Relaxed structures: Ccce AuSn4(110) on Fm-3m MgO(100)

1 cell of AuSn4(110) on 5 of MgO(100), with [1-10] along [01-3]; the film is strained by +1.6% and −1.9% in the plane and +0.5% along its normal. The learned potential PET-MAD placed the film on the substrate, for up to three pairs of terminations. DFT then relaxed up to 6 Å on each side of the interface, with the rest of the substrate held and the rest of the film rigid, and the same atoms of each slab alone.

The interface (5 Au, 45 Mg, 45 O and 20 Sn atoms), relaxed in r2SCAN+rVV10:
115
Lattice="2.9591 5.9181 0 -5.9181 2.9591 0 0 0 46.08" pbc="T T F"
O -1.482 1.479 6.822
Mg -2.962 2.959 6.838
Mg -0.003 2.959 6.838
O -4.441 4.438 6.822
O -1.482 4.438 6.822
O 1.477 4.438 6.822
Mg -2.962 5.918 6.838
Mg -0.003 5.918 6.838
Mg 2.956 5.918 6.838
O -1.482 7.397 6.822
Mg -1.482 1.479 8.926
O -2.962 2.958 8.945
O -0.003 2.959 8.945
Mg -4.441 4.439 8.926
Mg -1.482 4.439 8.926
Mg 1.477 4.439 8.926
O -2.962 5.918 8.945
O -0.003 5.918 8.945
O 2.956 5.918 8.945
Mg -1.482 7.397 8.926
O -1.481 1.479 11.038
Mg -2.961 2.959 11.021
Mg -0.002 2.959 11.021
O -4.44 4.438 11.038
O -1.481 4.438 11.038
O 1.478 4.438 11.038
Mg -2.961 5.918 11.021
Mg -0.002 5.918 11.021
Mg 2.957 5.918 11.021
O -1.481 7.397 11.038
O 0 0 13.121
Mg -1.48 1.48 13.121
O -2.959 2.959 13.121
O 0 2.959 13.121
Mg -4.439 4.439 13.121
Mg -1.48 4.439 13.121
Mg 1.48 4.439 13.121
O -2.959 5.918 13.121
O 0 5.918 13.121
Mg -1.48 7.398 13.121
Mg 0 0 15.213
O -1.48 1.48 15.213
Mg -2.959 2.959 15.213
Mg 0 2.959 15.213
O -4.439 4.439 15.213
O -1.48 4.439 15.213
O 1.48 4.439 15.213
Mg -2.959 5.918 15.213
Mg 0 5.918 15.213
O -1.48 7.398 15.213
O 0 0 17.305
Mg -1.48 1.48 17.305
O -2.959 2.959 17.305
O 0 2.959 17.305
Mg -4.439 4.439 17.305
Mg -1.48 4.439 17.305
Mg 1.48 4.439 17.305
O -2.959 5.918 17.305
O 0 5.918 17.305
Mg -1.48 7.398 17.305
Mg 0.001 0.001 19.404
O -1.478 1.479 19.406
Mg -2.958 2.959 19.406
Mg -0.001 2.959 19.404
O -4.44 4.439 19.406
O -1.48 4.44 19.405
O 1.48 4.439 19.401
Mg -2.959 5.918 19.404
Mg -0.001 5.919 19.404
O -1.479 7.397 19.405
Mg -1.484 1.477 21.51
O -2.957 2.959 21.499
O 0.008 2.967 21.506
Mg -4.436 4.436 21.509
Mg -1.482 4.437 21.509
Mg 1.481 4.441 21.49
O -2.965 5.931 21.508
O 0.006 5.907 21.509
O 2.949 5.91 21.512
Mg -1.478 7.403 21.507
O -1.487 1.469 23.599
Mg -0.032 2.943 23.588
Mg -5.887 2.979 23.628
Mg -2.96 2.961 23.636
O -1.471 4.438 23.604
O -4.431 4.453 23.588
Mg -2.929 5.889 23.604
Mg -0.023 5.943 23.615
O -1.484 7.398 23.595
O 1.47 4.439 23.742
Sn 1.536 4.236 26.219
Sn -0.047 1.721 26.588
Au -1.837 8.081 26.619
Sn -2.498 3.531 27.211
Sn -0.309 6.046 27.666
Au -1.26 1.787 29.169
Sn -4.247 5.222 29.181
Sn -3.187 8.027 29.18
Sn -1.062 4.447 30.212
Sn -3.559 2.022 30.76
Sn -0.351 1.042 31.761
Au -3.47 4.628 31.96
Sn 1.282 4.29 32.148
Sn -1.419 6.264 33.156
Sn -1.869 2.898 33.629
Sn -4.588 4.846 34.733
Au 0.161 4.461 34.851
Sn -3.001 8.144 35.026
Sn 0.328 7.08 35.928
Sn -2.168 4.539 36.532
Au -2.158 7.208 37.542
Sn 0.974 3.762 37.595
Sn -0.078 0.954 37.827
Sn -2.667 2.304 38.758
Sn -1.063 5.269 39.3

The strained slab of Ccce AuSn4(110) alone (5 Au and 20 Sn atoms), relaxed in r2SCAN+rVV10:
25
Lattice="2.9591 5.9181 0 -5.9181 2.9591 0 0 0 26.88" pbc="T T F"
Sn 1.663 4.187 6.937
Sn -0.015 1.712 7.114
Au -1.757 8.109 7.519
Sn -2.357 3.482 7.849
Sn -0.222 5.989 8.354
Sn -4.286 5.184 9.718
Au -1.224 1.808 9.873
Sn -3.315 7.998 9.865
Sn -1.099 4.457 10.899
Sn -3.599 2.004 11.405
Sn -0.393 1.006 12.446
Au -3.512 4.592 12.646
Sn 1.239 4.254 12.833
Sn -1.461 6.228 13.841
Sn -1.911 2.863 14.315
Sn -4.63 4.81 15.419
Au 0.118 4.425 15.537
Sn -3.044 8.108 15.711
Sn 0.286 7.045 16.613
Sn -2.211 4.503 17.218
Au -2.2 7.173 18.227
Sn 0.931 3.726 18.281
Sn -0.12 0.918 18.512
Sn -2.709 2.268 19.444
Sn -1.105 5.233 19.986

The interface (5 Au, 45 Mg, 45 O and 20 Sn atoms), relaxed in r2SCAN+rVV10:
115
Lattice="2.9591 5.9181 0 -5.9181 2.9591 0 0 0 46.08" pbc="T T F"
O -1.482 1.479 6.734
Mg -2.962 2.959 6.75
Mg -0.003 2.959 6.75
O -4.441 4.438 6.734
O -1.482 4.438 6.734
O 1.477 4.438 6.734
Mg -2.962 5.918 6.75
Mg -0.003 5.918 6.75
Mg 2.956 5.918 6.75
O -1.482 7.397 6.734
Mg -1.482 1.479 8.838
Mg -4.441 4.439 8.838
Mg -1.482 4.439 8.838
Mg 1.477 4.439 8.838
Mg -1.482 7.397 8.838
O -2.962 2.958 8.857
O -0.003 2.959 8.857
O -2.962 5.918 8.857
O -0.003 5.918 8.857
O 2.956 5.918 8.857
O -1.481 1.479 10.95
Mg -2.961 2.959 10.932
Mg -0.002 2.959 10.932
O -4.44 4.438 10.95
O -1.481 4.438 10.95
O 1.478 4.438 10.95
Mg -2.961 5.918 10.932
Mg -0.002 5.918 10.932
Mg 2.957 5.918 10.932
O -1.481 7.397 10.95
O 0 0 13.032
Mg -1.48 1.48 13.032
O -2.959 2.959 13.032
O 0 2.959 13.032
Mg -4.439 4.439 13.032
Mg -1.48 4.439 13.032
Mg 1.48 4.439 13.032
O -2.959 5.918 13.032
O 0 5.918 13.032
Mg -1.48 7.398 13.032
Mg 0 0 15.125
O -1.48 1.48 15.125
Mg -2.959 2.959 15.125
Mg 0 2.959 15.125
O -4.439 4.439 15.125
O -1.48 4.439 15.125
O 1.48 4.439 15.125
Mg -2.959 5.918 15.125
Mg 0 5.918 15.125
O -1.48 7.398 15.125
O 0 0 17.217
Mg -1.48 1.48 17.217
O -2.959 2.959 17.217
O 0 2.959 17.217
Mg -4.439 4.439 17.217
Mg -1.48 4.439 17.217
Mg 1.48 4.439 17.217
O -2.959 5.918 17.217
O 0 5.918 17.217
Mg -1.48 7.398 17.217
O -1.483 1.481 19.321
Mg -2.963 2.959 19.322
Mg -0.004 2.96 19.322
O -4.442 4.44 19.32
O -1.484 4.438 19.32
O 1.477 4.439 19.321
Mg -2.962 5.919 19.322
Mg -0.004 5.918 19.322
Mg 2.956 5.919 19.322
O -1.484 7.398 19.321
O 0.002 0.005 21.424
Mg -1.487 1.476 21.426
O -2.971 2.967 21.423
O -0.003 2.953 21.422
Mg -4.444 4.441 21.421
Mg -1.49 4.445 21.425
Mg 1.474 4.439 21.428
O -2.972 5.916 21.428
O -0.008 5.918 21.415
Mg -1.484 7.398 21.43
O -1.483 1.473 23.516
Mg -2.952 2.937 23.52
Mg -0.039 2.992 23.5
O -1.497 4.443 23.516
O 1.468 4.434 23.519
Mg -2.935 5.945 23.541
Mg -0.007 5.918 23.527
Mg 2.928 5.896 23.521
O -1.48 7.411 23.53
O -4.447 4.434 23.609
Sn -4.641 4.892 26.111
Sn -1.35 3.264 26.841
Sn 0.465 6.426 27.066
Au -2.28 5.845 27.171
Sn -2.501 8.481 27.782
Sn 1.062 3.144 28.885
Sn -3.042 2.38 29.776
Sn -1.478 4.957 29.759
Au 1.267 5.792 29.826
Sn 0.259 1.419 31.095
Sn -3.134 6.941 31.518
Sn 0.083 5.955 32.525
Au -4.039 2.656 32.714
Sn -1.243 3.284 32.915
Sn -3.963 5.275 33.924
Sn 2.504 5.907 34.331
Sn -3.282 2.039 35.633
Au -0.454 2.487 35.586
Sn -1.415 5.196 35.62
Sn 1.516 4.265 36.572
Sn -4.946 3.846 37.538
Au -2.762 5.384 38.105
Sn -1.562 2.855 38.276
Sn -0.163 6.193 38.505
Sn -3.461 7.806 39.335

The strained slab of Ccce AuSn4(110) alone (5 Au and 20 Sn atoms), relaxed in r2SCAN+rVV10:
25
Lattice="2.9591 5.9181 0 -5.9181 2.9591 0 0 0 26.88" pbc="T T F"
Sn 0.786 2.067 6.824
Sn -1.863 3.331 7.645
Sn 0.037 6.431 7.813
Au -2.719 5.928 8.05
Sn -2.818 8.601 8.579
Sn 0.727 3.182 9.563
Sn -3.335 2.411 10.508
Sn -1.777 4.952 10.553
Au 0.953 5.816 10.554
Sn -0.018 1.422 11.796
Sn -3.404 6.957 12.243
Sn -0.188 5.97 13.25
Au -4.31 2.672 13.439
Sn -1.513 3.3 13.64
Sn -4.234 5.29 14.649
Sn 2.233 5.923 15.056
Au -0.725 2.502 16.311
Sn -1.686 5.211 16.345
Sn -3.553 2.054 16.358
Sn 1.246 4.28 17.297
Sn -5.216 3.861 18.263
Au -3.032 5.4 18.831
Sn -1.833 2.87 19.001
Sn -0.434 6.209 19.23
Sn 2.187 4.862 20.06

The interface (5 Au, 45 Mg, 45 O and 20 Sn atoms), relaxed in r2SCAN+rVV10:
115
Lattice="2.9591 5.9181 0 -5.9181 2.9591 0 0 0 48" pbc="T T F"
O -1.482 1.479 7.181
Mg -2.962 2.959 7.197
Mg -0.003 2.959 7.197
O -4.441 4.438 7.181
O -1.482 4.438 7.181
O 1.477 4.438 7.181
Mg -2.962 5.918 7.197
Mg -0.003 5.918 7.197
Mg 2.956 5.918 7.197
O -1.482 7.397 7.181
Mg -1.482 1.479 9.285
O -2.962 2.958 9.304
O -0.003 2.959 9.304
Mg -4.441 4.439 9.285
Mg -1.482 4.439 9.285
Mg 1.477 4.439 9.285
O -2.962 5.918 9.304
O -0.003 5.918 9.304
O 2.956 5.918 9.304
Mg -1.482 7.397 9.285
O -1.481 1.479 11.397
Mg -2.961 2.959 11.38
Mg -0.002 2.959 11.38
O -4.44 4.438 11.397
O -1.481 4.438 11.397
O 1.478 4.438 11.397
Mg -2.961 5.918 11.38
Mg -0.002 5.918 11.38
Mg 2.957 5.918 11.38
O -1.481 7.397 11.397
O 0 0 13.48
Mg -1.48 1.48 13.48
O -2.959 2.959 13.48
O 0 2.959 13.48
Mg -4.439 4.439 13.48
Mg -1.48 4.439 13.48
Mg 1.48 4.439 13.48
O -2.959 5.918 13.48
O 0 5.918 13.48
Mg -1.48 7.398 13.48
Mg 0 0 15.572
O -1.48 1.48 15.572
Mg -2.959 2.959 15.572
Mg 0 2.959 15.572
O -4.439 4.439 15.572
O -1.48 4.439 15.572
O 1.48 4.439 15.572
Mg -2.959 5.918 15.572
Mg 0 5.918 15.572
O -1.48 7.398 15.572
O 0 0 17.665
Mg -1.48 1.48 17.665
O -2.959 2.959 17.665
O 0 2.959 17.665
Mg -4.439 4.439 17.665
Mg -1.48 4.439 17.665
Mg 1.48 4.439 17.665
O -2.959 5.918 17.665
O 0 5.918 17.665
Mg -1.48 7.398 17.665
O -1.475 1.485 19.768
Mg -5.913 2.965 19.768
Mg -2.955 2.965 19.769
Mg 0.004 2.965 19.769
O -4.434 4.445 19.767
O -1.475 4.445 19.769
O 1.484 4.444 19.767
Mg -2.954 5.924 19.769
Mg 0.004 5.923 19.769
O -1.475 7.403 19.768
Mg -1.475 1.492 21.875
O -5.912 2.97 21.864
O -2.951 2.97 21.867
O 0.01 2.972 21.871
Mg -1.471 4.449 21.88
Mg 1.487 4.449 21.871
Mg -4.425 4.454 21.873
O -2.951 5.933 21.873
O 0.01 5.925 21.873
Mg -1.47 7.406 21.875
Mg -5.882 2.997 23.935
O -1.469 1.493 23.985
Mg -2.948 2.974 23.971
Mg 0.001 2.965 23.97
O -1.464 4.448 23.995
O -4.424 4.459 23.98
O 1.49 4.455 24.013
Mg -2.938 5.92 23.984
Mg -0.002 5.946 23.982
O -1.47 7.417 23.982
Sn 2.023 5.001 26.718
Sn -2.594 5.426 27.635
Sn -4.159 2.799 28.076
Au 0.015 6.114 28.238
Sn -0.69 1.677 29.044
Sn 1.742 4.224 29.676
Sn -1.157 6.291 30.741
Au -5.131 3.029 30.891
Sn -2.319 3.515 30.984
Sn 0.864 2.64 32.086
Sn 1.413 6.221 32.525
Sn -4.265 2.284 33.532
Au -1.472 2.926 33.72
Sn -2.647 5.54 33.921
Sn 0.578 4.558 34.93
Sn 0.09 1.159 35.384
Sn -2.47 3.108 36.456
Au -3.771 5.677 36.512
Sn -1.078 6.505 36.762
Sn 2.323 5.353 37.855
Sn 0.005 2.599 38.391
Au -0.211 5.297 39.128
Sn -2.996 4.734 39.253
Sn -1.227 7.807 39.72
Sn 1.823 4.227 40.737

The strained slab of Ccce AuSn4(110) alone (5 Au and 20 Sn atoms), relaxed in r2SCAN+rVV10:
25
Lattice="2.9591 5.9181 0 -5.9181 2.9591 0 0 0 28" pbc="T T F"
Sn 2.237 5.302 6.967
Sn -2.484 5.599 7.917
Sn -4.021 2.942 8.431
Au 0.137 6.245 8.556
Sn -0.546 1.773 9.322
Sn 1.718 4.263 9.876
Sn -1.286 6.252 10.952
Au -5.176 3.022 11.201
Sn -2.364 3.476 11.278
Sn 0.795 2.632 12.355
Sn 1.325 6.14 12.8
Sn -4.353 2.203 13.807
Au -1.56 2.845 13.996
Sn -2.735 5.459 14.197
Sn 0.49 4.477 15.206
Sn 0.002 1.078 15.66
Sn -2.558 3.027 16.732
Au -3.859 5.596 16.787
Sn -1.166 6.424 17.038
Sn 2.235 5.272 18.131
Sn -0.083 2.518 18.667
Au -0.299 5.216 19.404
Sn -3.084 4.654 19.529
Sn -1.315 7.726 19.996
Sn 1.735 4.146 21.012
